Relaxed structures from a DFT study of interstitial Cl at the Cd core of the 30° Shockley partial in CdTe (F-43m)

They can include metastable forms and reference structures, such as a clean host or a free molecule. Learned potentials proposed many of the starting structures, and made any amorphous part.

The defect in the perfect supercell (Cd288ClTe288, net moment 1 μB), relaxed in r2SCAN:
577
Lattice="24.0947 -22.7167 0 24.0947 22.7167 0 0 0 18.5481" pbc="T T T"
Te 24.096 -19.874 0.004
Cd 26.772 -18.93 0.006
Te 18.742 -16.073 0.002
Te 26.767 -16.092 0.006
Cd 21.422 -15.136 0.003
Cd 29.443 -15.148 0.01
Te 13.386 -12.29 0.001
Te 21.422 -12.298 0.003
Te 29.438 -12.31 0.01
Cd 16.065 -11.351 0.002
Cd 24.1 -11.356 0.004
Cd 32.118 -11.367 0.012
Te 16.066 -8.513 0.003
Te 24.103 -8.518 0.004
Te 32.104 -8.528 0.017
Cd 10.707 -7.569 0.001
Cd 18.745 -7.573 0.004
Cd 26.781 -7.572 0.004
Te 10.707 -4.731 0.002
Te 18.743 -4.735 0.004
Te 26.773 -4.733 0.004
Te 42.866 -4.738 0.023
Cd 5.35 -3.785 0
Cd 13.385 -3.791 0.003
Cd 21.421 -3.791 0.004
Cd 29.448 -3.784 0.004
Te 13.385 -0.954 0.004
Te 21.421 -0.953 0.003
Te 5.35 -0.948 0.002
Te 29.451 -0.944 0
Te 45.519 -0.939 0
Te 37.446 -0.833 0.047
Cd 0.006 0.004 0.006
Cd 8.029 -0.008 0.004
Cd 16.064 -0.015 0.004
Cd 24.097 -0.002 0
Cd 32.124 0.014 0.005
Te 8.028 2.829 0.005
Te 16.064 2.823 0.007
Te 24.096 2.837 -0.001
Te 32.124 2.853 0
Te 40.157 2.871 -0.001
Cd 10.708 3.765 0.008
Cd 18.744 3.759 0.007
Cd 42.837 3.806 0.004
Te 10.708 6.602 0.009
Te 18.75 6.597 0.016
Cd 13.397 7.52 0.02
Cd 21.421 7.562 0.002
Cd 37.479 7.589 0.001
Te 13.399 10.356 0.03
Te 21.419 10.401 0.004
Cd 16.067 11.348 0.009
Cd 24.094 11.355 -0.001
Cd 32.12 11.37 -0.002
Te 24.099 14.195 0.007
Te 32.122 14.208 0
Cd 26.774 15.146 0.002
Cd 21.446 18.936 0.009
Cd 34.794 -7.617 0.055
Cd 37.398 -3.688 0.156
Cd 22.754 -18.928 2.321
Te 22.753 -16.089 2.322
Te 30.787 -16.094 2.324
Cd 17.403 -15.133 2.321
Cd 25.43 -15.145 2.325
Te 17.404 -12.295 2.321
Te 25.43 -12.306 2.325
Te 33.462 -12.314 2.327
Cd 20.083 -11.356 2.322
Cd 28.106 -11.361 2.329
Cd 12.046 -11.348 2.319
Te 12.047 -8.51 2.32
Te 20.085 -8.518 2.322
Te 28.104 -8.521 2.331
Cd 14.726 -7.571 2.321
Cd 22.764 -7.576 2.323
Cd 30.778 -7.575 2.337
Cd 38.791 -7.581 2.327
Te 6.69 -4.726 2.319
Te 14.725 -4.733 2.322
Te 22.76 -4.738 2.321
Te 30.787 -4.734 2.321
Te 38.825 -4.738 2.345
Cd 9.369 -3.786 2.32
Cd 17.403 -3.792 2.322
Cd 25.436 -3.788 2.322
Cd 33.468 -3.799 2.304
Cd 41.497 -3.769 2.321
Te 17.404 -0.954 2.323
Te 33.459 -0.951 2.318
Te 1.341 -0.945 2.323
Te 9.369 -0.948 2.323
Te 25.435 -0.949 2.318
Te 41.49 -0.934 2.311
Cd 4.017 0.002 2.322
Cd 12.048 -0.009 2.324
Cd 20.081 -0.011 2.322
Cd 28.11 0.002 2.316
Cd 44.172 0.005 2.316
Te 4.016 2.841 2.323
Te 12.049 2.829 2.327
Te 20.084 2.827 2.326
Te 28.11 2.842 2.315
Te 44.17 2.844 2.318
Te 36.127 2.906 2.331
Cd 6.694 3.784 2.322
Cd 14.729 3.762 2.33
Cd 22.758 3.781 2.318
Cd 30.784 3.796 2.317
Cd 38.82 3.807 2.321
Te 14.732 6.6 2.342
Te 22.759 6.62 2.321
Te 30.785 6.635 2.315
Te 38.819 6.645 2.32
Cd 9.37 7.563 2.323
Cd 17.404 7.559 2.322
Cd 25.433 7.573 2.316
Cd 33.457 7.593 2.315
Te 17.403 10.4 2.323
Te 25.432 10.412 2.317
Te 33.461 10.43 2.316
Cd 12.048 11.329 2.331
Cd 20.078 11.355 2.318
Cd 28.107 11.363 2.315
Te 20.065 14.197 2.312
Te 28.109 14.202 2.32
Cd 22.745 15.143 2.316
Cd 30.784 15.153 2.318
Te 22.767 17.983 2.328
Cd 25.442 18.933 2.322
Te 36.133 -8.544 2.367
Cd 36.102 0.081 2.365
Cd 24.092 -22.714 4.638
Te 24.094 -19.875 4.638
Cd 26.771 -18.928 4.64
Te 18.739 -16.088 4.638
Te 26.773 -16.089 4.641
Cd 21.416 -15.143 4.641
Cd 29.451 -15.143 4.643
Te 13.384 -12.293 4.638
Te 21.418 -12.305 4.641
Te 29.452 -12.304 4.644
Cd 16.064 -11.354 4.639
Cd 24.096 -11.359 4.645
Cd 32.13 -11.358 4.648
Te 16.066 -8.516 4.639
Te 24.097 -8.521 4.645
Cd 10.709 -7.565 4.638
Cd 18.745 -7.577 4.641
Te 10.708 -4.727 4.639
Te 18.742 -4.739 4.639
Te 26.774 -4.733 4.641
Te 34.799 -4.731 4.635
Te 42.834 -4.728 4.636
Cd 5.356 -3.781 4.639
Cd 13.387 -3.787 4.64
Cd 21.42 -3.798 4.638
Cd 29.45 -3.785 4.64
Cd 37.471 -3.777 4.649
Te 21.423 -0.96 4.635
Te 5.355 -0.942 4.64
Te 13.388 -0.948 4.643
Te 29.442 -0.945 4.636
Te 37.473 -0.935 4.633
Te 45.508 -0.942 4.636
Cd 8.032 0.002 4.641
Cd 16.068 -0.01 4.643
Cd 24.096 -0.004 4.635
Cd 32.117 0.001 4.632
Cd 40.152 0.006 4.636
Te 8.033 2.841 4.642
Te 16.07 2.828 4.648
Te 24.097 2.835 4.634
Te 32.119 2.844 4.633
Te 40.153 2.846 4.636
Cd 10.711 3.785 4.643
Cd 18.744 3.782 4.64
Cd 26.77 3.788 4.631
Cd 34.781 3.828 4.649
Cd 42.832 3.79 4.638
Te 10.71 6.624 4.644
Te 18.744 6.622 4.641
Te 26.773 6.627 4.632
Te 34.793 6.661 4.639
Cd 21.419 7.571 4.636
Cd 29.446 7.582 4.632
Cd 37.477 7.586 4.638
Te 21.417 10.411 4.636
Te 29.448 10.42 4.633
Cd 16.064 11.357 4.638
Cd 24.093 11.359 4.635
Cd 32.12 11.377 4.631
Te 16.059 14.199 4.638
Te 24.087 14.199 4.635
Te 32.125 14.213 4.636
Cd 18.736 15.148 4.637
Cd 26.765 15.147 4.636
Te 26.776 17.986 4.641
Cd 21.416 18.936 4.639
Te 32.126 -8.518 4.653
Cd 26.773 -7.573 4.652
Cd 34.802 -7.57 4.684
Cd 13.388 7.567 4.65
Te 13.389 10.406 4.657
Te 38.826 -4.734 6.943
Te 33.459 -0.939 6.949
Cd 36.131 0.021 6.942
Te 20.092 2.817 6.944
Te 36.133 2.862 6.947
Cd 30.775 3.797 6.945
Te 22.764 6.62 6.949
Cd 33.447 7.609 6.948
Te 25.437 10.411 6.949
Cd 22.756 -18.927 6.957
Te 22.758 -16.088 6.957
Te 30.791 -16.088 6.961
Cd 17.401 -15.14 6.956
Cd 25.436 -15.142 6.959
Te 17.401 -12.301 6.957
Te 25.439 -12.303 6.961
Te 33.469 -12.303 6.966
Cd 20.079 -11.359 6.959
Cd 28.117 -11.357 6.965
Cd 12.046 -11.346 6.955
Te 12.047 -8.509 6.956
Te 20.082 -8.521 6.96
Te 28.119 -8.518 6.967
Te 36.15 -8.515 6.993
Cd 14.726 -7.571 6.957
Cd 22.76 -7.577 6.964
Cd 30.798 -7.572 6.979
Cd 38.834 -7.579 6.982
Te 6.693 -4.725 6.958
Te 14.726 -4.733 6.957
Te 22.755 -4.738 6.959
Te 30.787 -4.732 6.958
Cd 9.371 -3.781 6.958
Cd 17.405 -3.795 6.958
Cd 25.429 -3.788 6.955
Cd 33.463 -3.781 6.957
Cd 41.499 -3.78 6.96
Te 17.407 -0.958 6.958
Te 1.337 -0.943 6.955
Te 9.371 -0.943 6.958
Te 25.429 -0.949 6.956
Te 41.492 -0.94 6.955
Cd 4.014 0.005 6.957
Cd 12.049 0.001 6.959
Cd 20.087 -0.02 6.953
Cd 28.102 0.004 6.952
Cd 44.17 0.005 6.956
Te 4.016 2.843 6.957
Te 12.05 2.84 6.961
Te 28.103 2.843 6.952
Te 44.172 2.844 6.955
Cd 6.694 3.789 6.959
Cd 14.728 3.782 6.962
Cd 22.762 3.781 6.953
Cd 38.814 3.797 6.953
Te 14.728 6.621 6.967
Te 30.781 6.637 6.95
Te 38.816 6.636 6.954
Cd 9.374 7.574 6.963
Cd 17.401 7.576 6.956
Cd 25.437 7.572 6.951
Te 17.399 10.417 6.958
Te 33.457 10.443 6.952
Cd 12.051 11.361 6.977
Cd 20.077 11.36 6.953
Cd 28.111 11.364 6.952
Te 20.072 14.2 6.955
Te 28.11 14.203 6.951
Cd 22.749 15.146 6.954
Cd 30.785 15.154 6.954
Te 22.758 17.986 6.954
Cd 25.434 18.935 6.955
Cd 37.479 -3.762 9.238
Cd 34.778 3.84 9.24
Te 18.765 6.579 9.239
Cd 24.093 -22.712 9.273
Te 24.096 -19.873 9.274
Cd 26.773 -18.926 9.275
Te 18.741 -16.084 9.274
Te 26.776 -16.087 9.277
Cd 21.419 -15.141 9.275
Cd 29.453 -15.138 9.279
Te 13.385 -12.289 9.272
Te 21.42 -12.303 9.276
Te 29.459 -12.3 9.283
Cd 16.064 -11.351 9.274
Cd 24.098 -11.358 9.277
Cd 32.139 -11.351 9.289
Te 16.065 -8.513 9.276
Te 24.103 -8.519 9.281
Te 32.145 -8.511 9.295
Cd 10.707 -7.568 9.274
Cd 18.744 -7.574 9.278
Cd 26.782 -7.574 9.287
Cd 34.826 -7.561 9.324
Te 10.708 -4.73 9.275
Te 18.744 -4.736 9.278
Te 26.763 -4.734 9.274
Te 34.803 -4.719 9.276
Te 42.842 -4.732 9.273
Cd 5.352 -3.78 9.275
Cd 13.387 -3.791 9.276
Cd 21.421 -3.792 9.278
Cd 29.435 -3.783 9.266
Te 13.387 -0.954 9.274
Te 21.421 -0.954 9.277
Te 5.354 -0.941 9.274
Te 29.438 -0.942 9.268
Te 37.471 -0.919 9.254
Te 45.511 -0.942 9.274
Cd 8.032 0.004 9.276
Cd 16.066 -0.016 9.275
Cd 24.096 -0.003 9.277
Cd 32.108 0.019 9.256
Cd 40.152 0.012 9.273
Te 8.033 2.843 9.277
Te 16.069 2.821 9.273
Te 24.096 2.837 9.274
Te 32.115 2.858 9.263
Te 40.155 2.852 9.271
Cd 18.752 3.744 9.261
Cd 10.71 3.789 9.278
Cd 26.771 3.788 9.274
Cd 42.834 3.793 9.273
Te 10.712 6.628 9.283
Te 26.77 6.627 9.273
Te 34.792 6.671 9.261
Cd 13.391 7.574 9.284
Cd 21.426 7.566 9.268
Cd 29.445 7.578 9.272
Cd 37.479 7.59 9.269
Te 13.391 10.414 9.294
Te 21.427 10.405 9.262
Te 29.446 10.418 9.272
Cd 16.06 11.389 9.273
Cd 24.1 11.357 9.267
Cd 32.119 11.373 9.275
Te 16.041 14.224 9.33
Te 24.102 14.197 9.263
Te 32.122 14.21 9.274
Cd 18.719 15.139 9.272
Cd 26.776 15.149 9.27
Te 26.771 17.988 9.274
Cd 21.421 18.935 9.272
Te 38.825 -4.675 11.546
Cd 36.092 0.111 11.511
Te 17.448 10.303 11.507
Cd 22.76 -18.923 11.593
Te 22.759 -16.085 11.593
Te 30.79 -16.088 11.597
Cd 17.405 -15.127 11.589
Cd 25.436 -15.14 11.594
Te 17.405 -12.29 11.592
Te 25.437 -12.302 11.595
Te 33.476 -12.3 11.607
Cd 20.084 -11.352 11.594
Cd 28.113 -11.354 11.598
Cd 12.045 -11.349 11.592
Te 12.046 -8.511 11.593
Te 20.085 -8.515 11.596
Te 28.127 -8.515 11.603
Te 36.167 -8.509 11.643
Cd 14.725 -7.571 11.594
Cd 22.763 -7.572 11.597
Cd 30.812 -7.577 11.626
Te 6.689 -4.729 11.592
Te 14.725 -4.733 11.595
Te 22.76 -4.734 11.597
Te 30.763 -4.733 11.585
Cd 9.367 -3.789 11.593
Cd 17.404 -3.793 11.596
Cd 25.437 -3.786 11.598
Cd 33.422 -3.761 11.571
Cd 41.497 -3.756 11.576
Te 9.366 -0.952 11.593
Te 17.405 -0.956 11.595
Te 1.34 -0.944 11.589
Te 25.436 -0.946 11.595
Te 33.448 -0.918 11.571
Te 41.5 -0.922 11.595
Cd 4.016 0.004 11.592
Cd 12.046 -0.016 11.593
Cd 20.082 -0.012 11.596
Cd 28.112 0.002 11.594
Cd 44.18 0.013 11.594
Te 4.017 2.843 11.593
Te 12.044 2.821 11.591
Te 20.083 2.825 11.593
Te 28.111 2.842 11.592
Te 36.122 2.932 11.56
Te 44.177 2.851 11.592
Cd 6.694 3.789 11.596
Cd 14.724 3.753 11.591
Cd 22.757 3.78 11.592
Cd 30.785 3.796 11.589
Cd 38.821 3.815 11.585
Te 14.727 6.588 11.587
Te 22.757 6.62 11.59
Te 30.784 6.635 11.59
Te 38.82 6.653 11.588
Cd 17.422 7.473 11.559
Cd 9.372 7.577 11.601
Cd 25.432 7.572 11.591
Cd 33.457 7.591 11.591
Te 25.431 10.412 11.59
Te 33.46 10.429 11.591
Cd 20.087 11.348 11.583
Cd 12.06 11.367 11.619
Cd 28.107 11.361 11.591
Te 20.096 14.188 11.573
Te 28.109 14.2 11.59
Cd 22.767 15.143 11.58
Cd 30.784 15.15 11.593
Te 22.757 17.983 11.59
Cd 25.433 18.934 11.593
Cd 38.831 -7.524 11.733
Cd 37.392 -3.598 13.761
Te 37.437 -0.761 13.834
Cd 16.123 11.112 13.846
Te 16.208 13.926 13.819
Te 24.097 -19.877 13.909
Cd 26.773 -18.927 13.91
Te 18.746 -16.066 13.909
Te 26.774 -16.088 13.912
Cd 21.425 -15.131 13.911
Cd 29.451 -15.136 13.911
Te 13.386 -12.289 13.911
Te 21.424 -12.294 13.913
Te 29.455 -12.297 13.913
Cd 16.065 -11.351 13.912
Cd 24.102 -11.352 13.914
Cd 32.129 -11.325 13.912
Te 16.066 -8.513 13.913
Te 24.103 -8.514 13.916
Te 32.192 -8.491 13.927
Cd 10.707 -7.57 13.912
Cd 18.745 -7.573 13.915
Cd 26.782 -7.57 13.917
Te 42.822 -4.766 13.896
Te 10.706 -4.732 13.912
Te 18.743 -4.735 13.915
Te 26.776 -4.73 13.916
Te 34.756 -4.672 13.888
Cd 5.35 -3.787 13.911
Cd 13.386 -3.792 13.913
Cd 21.421 -3.792 13.915
Cd 29.454 -3.782 13.917
Te 13.385 -0.954 13.913
Te 21.422 -0.953 13.914
Te 45.515 -0.952 13.907
Te 5.348 -0.95 13.911
Te 29.454 -0.942 13.912
Cd 0.001 -0.001 13.906
Cd 8.027 -0.012 13.912
Cd 16.064 -0.016 13.914
Cd 24.097 -0.002 13.913
Cd 32.13 0.012 13.906
Cd 40.157 0.042 13.907
Te 8.023 2.825 13.912
Te 16.065 2.821 13.913
Te 24.096 2.838 13.911
Te 32.125 2.853 13.908
Te 40.163 2.883 13.906
Cd 10.704 3.755 13.911
Cd 18.744 3.763 13.914
Cd 26.772 3.787 13.91
Cd 34.795 3.817 13.908
Cd 42.842 3.814 13.905
Te 10.698 6.59 13.912
Te 18.742 6.6 13.914
Te 26.77 6.627 13.909
Te 34.799 6.655 13.909
Cd 13.38 7.513 13.907
Cd 21.415 7.56 13.907
Cd 29.446 7.578 13.909
Cd 37.479 7.59 13.908
Te 13.387 10.344 13.919
Te 21.417 10.4 13.905
Te 29.445 10.417 13.909
Cd 24.092 11.356 13.909
Cd 32.12 11.369 13.91
Te 24.096 14.196 13.906
Te 32.123 14.207 13.911
Cd 18.784 15.099 13.92
Cd 26.772 15.143 13.908
Te 26.768 17.983 13.91
Cd 21.403 18.918 13.904
Cd 34.924 -7.521 14.001
Cl 37.982 -6.218 14.799
Cd 38.753 -8.261 16.121
Cd 22.786 -18.9 16.23
Te 22.768 -16.066 16.231
Te 30.744 -16.135 16.235
Cd 17.405 -15.13 16.23
Cd 25.447 -15.131 16.232
Te 33.366 -12.413 16.233
Te 17.405 -12.292 16.231
Te 25.441 -12.295 16.233
Cd 20.084 -11.353 16.232
Cd 28.119 -11.352 16.233
Cd 12.046 -11.349 16.23
Te 12.047 -8.511 16.231
Te 20.085 -8.515 16.233
Te 28.123 -8.514 16.235
Cd 14.726 -7.571 16.232
Cd 22.763 -7.572 16.234
Cd 30.805 -7.576 16.219
Te 6.689 -4.73 16.23
Te 14.725 -4.733 16.233
Te 22.76 -4.734 16.234
Te 30.787 -4.732 16.238
Cd 9.367 -3.79 16.231
Cd 17.404 -3.793 16.233
Cd 25.436 -3.786 16.233
Cd 33.453 -3.756 16.223
Cd 41.684 -3.689 16.24
Te 1.33 -0.951 16.23
Te 9.366 -0.952 16.232
Te 17.404 -0.955 16.234
Te 25.437 -0.946 16.231
Te 33.467 -0.921 16.234
Te 41.559 -0.834 16.225
Cd 4.007 -0.013 16.231
Cd 12.045 -0.014 16.233
Cd 20.082 -0.013 16.232
Cd 28.114 0.002 16.229
Cd 36.139 0.044 16.225
Cd 44.24 0.077 16.225
Te 3.996 2.824 16.232
Te 12.043 2.823 16.234
Te 20.083 2.825 16.234
Te 28.111 2.842 16.228
Te 36.136 2.885 16.229
Te 44.197 2.902 16.228
Cd 6.674 3.748 16.233
Cd 14.724 3.756 16.234
Cd 22.757 3.781 16.23
Cd 30.786 3.794 16.227
Cd 38.818 3.815 16.226
Te 14.724 6.593 16.235
Te 22.755 6.621 16.228
Te 30.785 6.634 16.227
Te 38.82 6.652 16.229
Cd 9.33 7.475 16.234
Cd 17.407 7.518 16.247
Cd 25.43 7.571 16.227
Cd 33.458 7.593 16.227
Te 25.43 10.411 16.227
Te 33.461 10.43 16.228
Cd 20.078 11.326 16.228
Cd 28.106 11.361 16.228
Te 20.109 14.17 16.239
Te 28.107 14.2 16.229
Cd 22.779 15.144 16.233
Cd 30.783 15.148 16.229
Te 22.751 17.982 16.225
Cd 25.428 18.928 16.226
Te 35.987 -8.793 16.319
Te 38.868 -3.786 16.302
Te 17.411 10.354 16.253
Cd 11.961 11.11 16.256
Te 34.799 -4.765 18.53
Cd 40.155 0.031 18.543
Cd 26.771 3.788 18.545
Cd 34.793 3.818 18.545
Te 26.77 6.627 18.545
Te 34.798 6.655 18.546
Cd 29.445 7.578 18.544
Te 29.446 10.417 18.546
Te 16.053 14.201 18.54
Cd 18.75 15.136 18.522
Te 26.768 17.985 18.546
